Relaxed structures from a DFT study of HBr adsorbed on hydroxylated bixbyite In2O3(111), with 3.4 bridging OH per nm²

They can include metastable forms and reference structures, such as a clean host or a free molecule. Learned potentials proposed many of the starting structures, and made any amorphous part.

A slab (BrH13In48O78), relaxed in r2SCAN+rVV10 with the first 49 atoms held:
140
Lattice="14.3236 0 0 -7.1618 12.4046 0 0 0 28" pbc="T T F"
H 4.276 0.312 5.001
H 11.913 3.546 5
H 5.291 8.563 5
H 0.086 6.326 5.257
H -1.729 9.163 5.256
H 1.632 9.319 5.257
O 4.125 0.157 5.938
O 12.12 3.493 5.937
O 5.232 8.755 5.94
O -0.043 6.332 6.211
O 1.694 9.202 6.211
O -1.659 9.272 6.21
O 3.449 5.996 6.622
O -3.696 6.417 6.621
O 0.241 12.394 6.621
O 8.838 3.029 6.812
O 5.363 3.233 6.812
O 7.277 6.14 6.812
O 10.528 0.131 6.859
O 2.008 3.218 6.858
O 8.942 9.053 6.859
In -1.904 5.331 7.169
In 3.492 8.091 7.17
In -1.595 11.385 7.169
In 3.666 1.933 7.328
In 7.031 1.986 7.265
In 10.812 2.209 7.328
In 9.084 5.096 7.264
In 5.364 5.319 7.264
In 7 8.26 7.328
In -0.003 8.269 7.389
In 1.7 5.216 7.525
In -3.497 8.32 7.525
In 1.79 11.269 7.525
In 0.347 2.245 7.673
In -5.394 10.978 7.673
In 5.04 11.583 7.672
O 1.87 0.644 7.817
O 12.826 1.298 7.816
O 6.782 10.46 7.818
O -0.257 4.351 8.133
O 3.517 10.007 8.134
O -3.268 10.448 8.133
O 5.279 0.783 8.196
O 11.002 4.181 8.196
O 5.197 7.437 8.195
O -1.653 7.294 8.305
O 1.667 7.327 8.305
O -0.021 10.185 8.306
O 7.294 2.251 9.334
O 5.444 4.929 9.323
O 8.704 5.201 9.32
O 10.55 1.844 9.533
O 3.472 2.351 9.547
O 7.459 8.212 9.522
O 1.943 4.878 9.71
O -3.908 8.271 9.682
O 1.954 11.651 9.688
O -5.556 11.118 9.838
O 0.299 2.036 9.854
O 5.26 11.65 9.85
In 2.057 0.841 10.115
In 5.406 1.292 10.207
In 12.542 1.347 10.174
In 10.491 4.036 10.203
In 5.607 7.074 10.183
In 6.882 10.183 10.159
In -0.014 4.168 10.328
In -3.565 10.315 10.312
In 3.561 10.332 10.327
In 7.147 4.134 10.364
In 8.749 1.199 10.465
In 3.812 4.224 10.506
In 1.787 6.93 10.457
In 8.914 6.973 10.458
In -2.064 7.383 10.456
In 0.265 10.493 10.461
O -0.302 6.251 10.803
O 1.898 9.025 10.792
O -1.602 9.537 10.772
O 5.195 9.034 10.939
O -3.265 12.374 10.93
O -1.93 3.387 10.95
O 6.868 0.076 11.13
O 10.815 5.911 11.114
O 3.824 6.4 11.079
O 5.536 3.071 11.391
O 8.867 3.324 11.374
O 7 6.024 11.381
O 1.629 0.884 12.243
O 12.657 0.955 12.325
O 7.183 10.475 12.303
O 9.119 0.861 12.475
O 0.28 3.958 12.541
O 9.022 7.478 12.463
O -3.876 10.178 12.486
O 3.598 10.677 12.491
O 3.276 4.148 12.616
O 1.605 6.904 12.678
O -1.929 7.615 12.707
O 0.363 10.242 12.734
In -0.333 6.151 13.035
In 2.051 9.075 13.021
In -1.738 9.652 12.983
In -1.704 3.081 13.11
In 5.363 9.444 13.095
In -3.658 12.28 13.085
In 1.864 2.758 13.242
In 3.654 6.178 13.219
In 7.136 12.371 13.219
In 7.318 0 13.323
In 10.658 6.332 13.317
In 8.957 2.945 13.449
In 7.324 6.296 13.449
In 10.825 0.179 13.463
In 5.232 3.17 13.471
In 8.756 9.286 13.467
O -1.993 5.071 13.756
O 3.802 8.207 13.785
O -1.782 11.588 13.787
O 7.032 2.123 13.891
O 8.971 5.034 13.891
O 5.506 5.246 13.904
O 3.646 1.81 13.966
O 10.893 2.27 14.036
O 6.907 8.303 14.03
O 0.109 1.9 14.392
O -5.498 11.397 14.396
O 5.459 11.46 14.414
O -4.117 8.102 14.674
O 1.91 11.903 14.676
O 2.659 5.693 15.266
Br 0.201 7.866 15.297
H -5.414 11.511 15.348
H 0.063 1.908 15.354
H 1.968 6.383 15.402
H 5.527 11.325 15.365
H -4.019 8.073 15.629
H 1.838 11.874 15.633
H 3.319 5.841 15.954

A slab (BrH13In48O78), relaxed in r2SCAN+rVV10 with the first 49 atoms held:
140
Lattice="14.3236 0 0 -7.1618 12.4046 0 0 0 28" pbc="T T F"
H 4.276 0.312 5.001
H 11.913 3.546 5
H 5.291 8.563 5
H 0.086 6.326 5.257
H -1.729 9.163 5.256
H 1.632 9.319 5.257
O 4.125 0.157 5.938
O 12.12 3.493 5.937
O 5.232 8.755 5.94
O -0.043 6.332 6.211
O 1.694 9.202 6.211
O -1.659 9.272 6.21
O 3.449 5.996 6.622
O -3.696 6.417 6.621
O 0.241 12.394 6.621
O 8.838 3.029 6.812
O 5.363 3.233 6.812
O 7.277 6.14 6.812
O 10.528 0.131 6.859
O 2.008 3.218 6.858
O 8.942 9.053 6.859
In -1.904 5.331 7.169
In 3.492 8.091 7.17
In -1.595 11.385 7.169
In 3.666 1.933 7.328
In 7.031 1.986 7.265
In 10.812 2.209 7.328
In 9.084 5.096 7.264
In 5.364 5.319 7.264
In 7 8.26 7.328
In -0.003 8.269 7.389
In 1.7 5.216 7.525
In -3.497 8.32 7.525
In 1.79 11.269 7.525
In 0.347 2.245 7.673
In -5.394 10.978 7.673
In 5.04 11.583 7.672
O 1.87 0.644 7.817
O 12.826 1.298 7.816
O 6.782 10.46 7.818
O -0.257 4.351 8.133
O 3.517 10.007 8.134
O -3.268 10.448 8.133
O 5.279 0.783 8.196
O 11.002 4.181 8.196
O 5.197 7.437 8.195
O -1.653 7.294 8.305
O 1.667 7.327 8.305
O -0.021 10.185 8.306
O 7.312 2.243 9.323
O 5.47 4.958 9.329
O 8.749 5.234 9.341
O 10.555 1.837 9.521
O 3.489 2.35 9.518
O 7.464 8.22 9.551
O 1.953 4.892 9.684
O -3.909 8.259 9.717
O 1.95 11.646 9.681
O 0.279 2.037 9.827
O -5.562 11.142 9.85
O 5.257 11.647 9.835
In 12.541 1.337 10.145
In 2.06 0.89 10.171
In 5.401 1.276 10.215
In 10.495 4.032 10.201
In 5.591 7.083 10.209
In 6.882 10.197 10.17
In 0.008 4.143 10.295
In -3.599 10.333 10.348
In 3.563 10.34 10.3
In 7.174 4.133 10.351
In 1.818 6.941 10.44
In 8.755 1.188 10.46
In 3.833 4.226 10.458
In 8.906 6.995 10.535
In -2.059 7.387 10.456
In 0.251 10.485 10.454
O -0.289 6.256 10.746
O 1.88 9.039 10.765
O -1.622 9.518 10.789
O 5.184 9.056 10.922
O -1.937 3.383 10.96
O -3.28 12.379 10.983
O 6.873 0.045 11.126
O 3.794 6.445 11.121
O 10.858 5.892 11.195
O 5.602 3.054 11.365
O 8.886 3.297 11.355
O 7.048 6.038 11.374
O 1.618 1.115 12.241
O 12.669 0.883 12.28
O 7.174 10.511 12.319
O 3.303 4.121 12.443
O 9.136 0.82 12.465
O 0.235 4.001 12.472
O -3.905 10.157 12.54
O 3.587 10.669 12.468
O 9.099 7.501 12.597
O 1.524 7.005 12.749
O -1.838 7.552 12.802
O 0.337 10.188 12.798
In -0.273 6.057 12.905
In 2.088 9.114 12.957
In -1.791 9.668 12.965
In -1.629 2.917 13.057
In 5.301 9.424 13.087
In 0.056 0.033 13.233
In -3.702 12.367 13.18
In 3.507 6.076 13.323
In 10.628 6.272 13.329
In 0.15 12.391 13.329
In 8.96 2.891 13.426
In 1.904 2.955 13.449
In 5.247 3.16 13.442
In 10.842 0.152 13.477
In 7.254 6.222 13.466
In 8.608 9.327 13.453
O 8.941 4.977 13.825
O 3.732 8.161 13.796
O 6.78 8.2 13.848
O -1.792 11.603 13.763
O 7.052 2.094 13.874
O -1.928 4.947 13.892
O 5.447 5.21 13.898
O 3.699 1.897 14.015
O 10.922 2.266 14.002
O -0.016 2.045 14.371
O 5.461 11.46 14.387
O -5.421 12.002 14.433
O 2.091 4.838 14.656
O 1.928 11.874 14.678
H -2.003 5.036 14.855
H -5.351 11.23 15.074
H -0.106 1.96 15.326
H 5.554 11.309 15.335
O -5.45 9.728 15.448
H 2.255 4.803 15.603
H 1.866 11.923 15.636
Br -3.286 7.175 15.761
H -4.809 9.141 15.862

A slab (BrH13In48O78), relaxed in r2SCAN+rVV10 with the first 49 atoms held:
140
Lattice="14.3236 0 0 -7.1618 12.4046 0 0 0 28" pbc="T T F"
H 4.276 0.312 5.001
H 11.913 3.546 5
H 5.291 8.563 5
H 0.086 6.326 5.257
H -1.729 9.163 5.256
H 1.632 9.319 5.257
O 4.125 0.157 5.938
O 12.12 3.493 5.937
O 5.232 8.755 5.94
O -0.043 6.332 6.211
O 1.694 9.202 6.211
O -1.659 9.272 6.21
O 3.449 5.996 6.622
O -3.696 6.417 6.621
O 0.241 12.394 6.621
O 8.838 3.029 6.812
O 5.363 3.233 6.812
O 7.277 6.14 6.812
O 10.528 0.131 6.859
O 2.008 3.218 6.858
O 8.942 9.053 6.859
In -1.904 5.331 7.169
In 3.492 8.091 7.17
In -1.595 11.385 7.169
In 3.666 1.933 7.328
In 7.031 1.986 7.265
In 10.812 2.209 7.328
In 9.084 5.096 7.264
In 5.364 5.319 7.264
In 7 8.26 7.328
In -0.003 8.269 7.389
In 1.7 5.216 7.525
In -3.497 8.32 7.525
In 1.79 11.269 7.525
In 0.347 2.245 7.673
In -5.394 10.978 7.673
In 5.04 11.583 7.672
O 1.87 0.644 7.817
O 12.826 1.298 7.816
O 6.782 10.46 7.818
O -0.257 4.351 8.133
O 3.517 10.007 8.134
O -3.268 10.448 8.133
O 5.279 0.783 8.196
O 11.002 4.181 8.196
O 5.197 7.437 8.195
O -1.653 7.294 8.305
O 1.667 7.327 8.305
O -0.021 10.185 8.306
O 7.318 2.262 9.318
O 5.458 4.952 9.324
O 8.722 5.221 9.327
O 10.551 1.842 9.519
O 3.474 2.338 9.509
O 7.445 8.218 9.528
O 1.947 4.89 9.688
O -3.91 8.277 9.687
O 1.963 11.636 9.698
O -5.559 11.139 9.842
O 0.288 2.019 9.85
O 5.242 11.633 9.858
In 6.886 10.19 10.144
In 2.054 0.87 10.163
In 5.412 1.288 10.2
In 12.528 1.339 10.173
In 10.505 4.053 10.206
In 5.574 7.067 10.202
In 0.002 4.141 10.318
In -3.58 10.331 10.311
In 3.551 10.316 10.339
In 7.169 4.137 10.367
In 3.825 4.205 10.429
In 8.757 1.203 10.454
In 1.797 6.934 10.457
In 8.91 6.991 10.468
In -2.051 7.396 10.46
In 0.254 10.503 10.461
O -0.283 6.253 10.786
O 1.894 9.016 10.828
O -1.619 9.529 10.763
O -1.933 3.382 10.946
O -3.271 12.388 10.943
O 5.193 9.036 10.959
O 6.877 0.086 11.113
O 10.847 5.935 11.137
O 3.785 6.413 11.145
O 5.595 3.053 11.359
O 8.892 3.338 11.375
O 7.002 6.037 11.376
O 12.631 0.919 12.316
O 1.646 0.97 12.309
O 7.211 10.506 12.287
O 9.151 0.853 12.443
O 3.297 3.99 12.414
O 0.263 3.942 12.495
O 9.024 7.486 12.474
O -3.881 10.2 12.487
O 3.585 10.568 12.583
O 0.322 10.28 12.7
O 1.554 6.952 12.774
O -1.837 7.629 12.804
In -0.323 6.042 12.971
In -1.764 9.697 12.962
In -1.702 3.061 13.106
In 1.993 9.087 13.06
In 5.434 9.487 13.065
In -3.672 12.337 13.107
In -0.004 0.011 13.211
In 7.326 0.024 13.326
In 3.473 5.918 13.27
In -3.66 6.346 13.332
In 5.234 3.129 13.437
In 7.28 6.284 13.445
In 10.807 0.167 13.494
In 1.874 2.889 13.463
In 8.97 2.952 13.451
In 8.772 9.297 13.473
O -1.993 5.065 13.775
O 3.934 8.022 13.813
O -1.795 11.625 13.775
O 7.053 2.133 13.857
O 8.956 5.053 13.888
O 5.451 5.211 13.862
O 3.669 1.824 14.048
O 10.898 2.275 14.032
O 6.905 8.317 14.027
O 0.021 1.931 14.409
O -5.513 11.399 14.405
O 5.475 11.452 14.407
O 2.18 4.746 14.667
O -4.1 8.125 14.687
O 1.883 12.111 14.725
H 3.803 8.124 14.769
H 1.831 11.37 15.342
H -0.12 1.939 15.362
H 5.548 11.33 15.36
H -5.426 11.517 15.358
H 2.269 4.801 15.622
H -4.092 8.052 15.645
Br 1.46 8.893 15.65
